Relaxed structures: Fm-3m Al(111) on I4/mcm Ta2Ni(110)

3 cells of Al(111) on 1 of Ta2Ni(110), with [11-2] along [001]; the film is strained by +3.4% and −0.8% in the plane and −0.8% along its normal. The learned potential PET-MAD placed the film on the substrate, for up to three pairs of terminations. DFT then relaxed up to 6 Å on each side of the interface, with the rest of the substrate held and the rest of the film rigid, and the same atoms of each slab alone.

The strained slab of Fm-3m Al(111) alone (Al18), relaxed in r2SCAN+rVV10:
18
Lattice="4.8313 0 0 2.4157 4.3605 0 0 0 25.6" pbc="T T F"
Al 4.832 0.728 7.002
Al 2.416 2.182 7.002
Al 4.832 3.635 7.002
Al 1.629 0.736 9.324
Al 4.045 2.19 9.324
Al 6.461 3.643 9.324
Al 3.26 0.732 11.66
Al 5.675 2.186 11.66
Al 3.26 3.639 11.66
Al 4.87 0.732 13.939
Al 2.454 2.186 13.939
Al 4.87 3.639 13.939
Al 1.68 0.728 16.213
Al 4.095 2.182 16.213
Al 6.511 3.635 16.213
Al 3.306 0.723 18.515
Al 5.721 2.176 18.515
Al 3.306 3.63 18.515

The interface (Al18Ni6Ta12), relaxed in r2SCAN+rVV10:
36
Lattice="4.8313 0 0 2.4157 4.3605 0 0 0 38.4" pbc="T T F"
Ta 2.413 2.184 6.822
Ni 1.205 0.002 7.278
Ni 3.621 0.003 7.277
Ta 4.829 2.182 8.156
Ta 2.414 0.795 9.487
Ta 2.411 3.567 9.489
Ta 4.832 2.181 10.865
Ni 1.208 0 11.636
Ni 3.624 0 11.636
Ta 2.416 2.18 12.429
Ta 4.826 0.801 13.796
Ta 4.835 3.557 13.797
Ta 2.414 2.176 15.233
Ni 1.206 0.001 15.955
Ni 6.038 4.353 15.96
Ta 4.829 2.177 16.977
Ta 2.399 0.801 18.044
Ta 2.415 3.551 18.041
Al 0.538 0.776 20.171
Al 5.373 3.579 20.172
Al 2.973 2.178 20.363
Al 2.213 0.714 22.542
Al 4.649 2.185 22.469
Al 2.209 3.66 22.533
Al 3.829 0.749 24.831
Al 1.413 2.203 24.831
Al 3.829 3.656 24.831
Al 0.608 0.749 27.11
Al 3.023 2.203 27.11
Al 5.439 3.656 27.11
Al 2.248 0.745 29.384
Al 4.664 2.199 29.384
Al 2.248 3.652 29.384
Al 3.875 0.739 31.686
Al 1.459 2.193 31.686
Al 3.875 3.646 31.686

The interface (Al18Ni6Ta12), relaxed in r2SCAN+rVV10:
36
Lattice="4.8313 0 0 2.4157 4.3605 0 0 0 38.4" pbc="T T F"
Ta 2.418 0.849 6.962
Ta 2.416 3.518 6.963
Ta 4.832 2.183 7.977
Ni 1.209 0.001 9.005
Ni 6.04 4.36 9.005
Ta 2.414 2.181 9.724
Ta 4.832 0.805 11.156
Ta 4.83 3.561 11.158
Ta 2.416 2.18 12.505
Ni 1.208 0 13.299
Ni 3.623 0 13.299
Ta 4.83 2.18 14.076
Ta 2.412 0.768 15.515
Ta 2.425 3.596 15.512
Ta 4.82 2.184 16.766
Ni 6.04 4.357 17.931
Ni 1.207 0.006 17.984
Ta 2.405 2.18 18.03
Al 4.838 2.18 19.559
Al 2.497 0.658 20.214
Al 2.479 3.69 20.219
Al 4.192 0.749 22.373
Al 1.753 2.173 22.425
Al 4.195 3.588 22.366
Al 0.937 0.731 24.711
Al 3.352 2.185 24.711
Al 5.768 3.638 24.711
Al 2.547 0.731 26.99
Al 4.963 2.185 26.99
Al 2.547 3.638 26.99
Al 4.188 0.727 29.264
Al 1.772 2.181 29.264
Al 4.188 3.634 29.264
Al 0.983 0.721 31.566
Al 3.398 2.175 31.566
Al 5.814 3.628 31.566
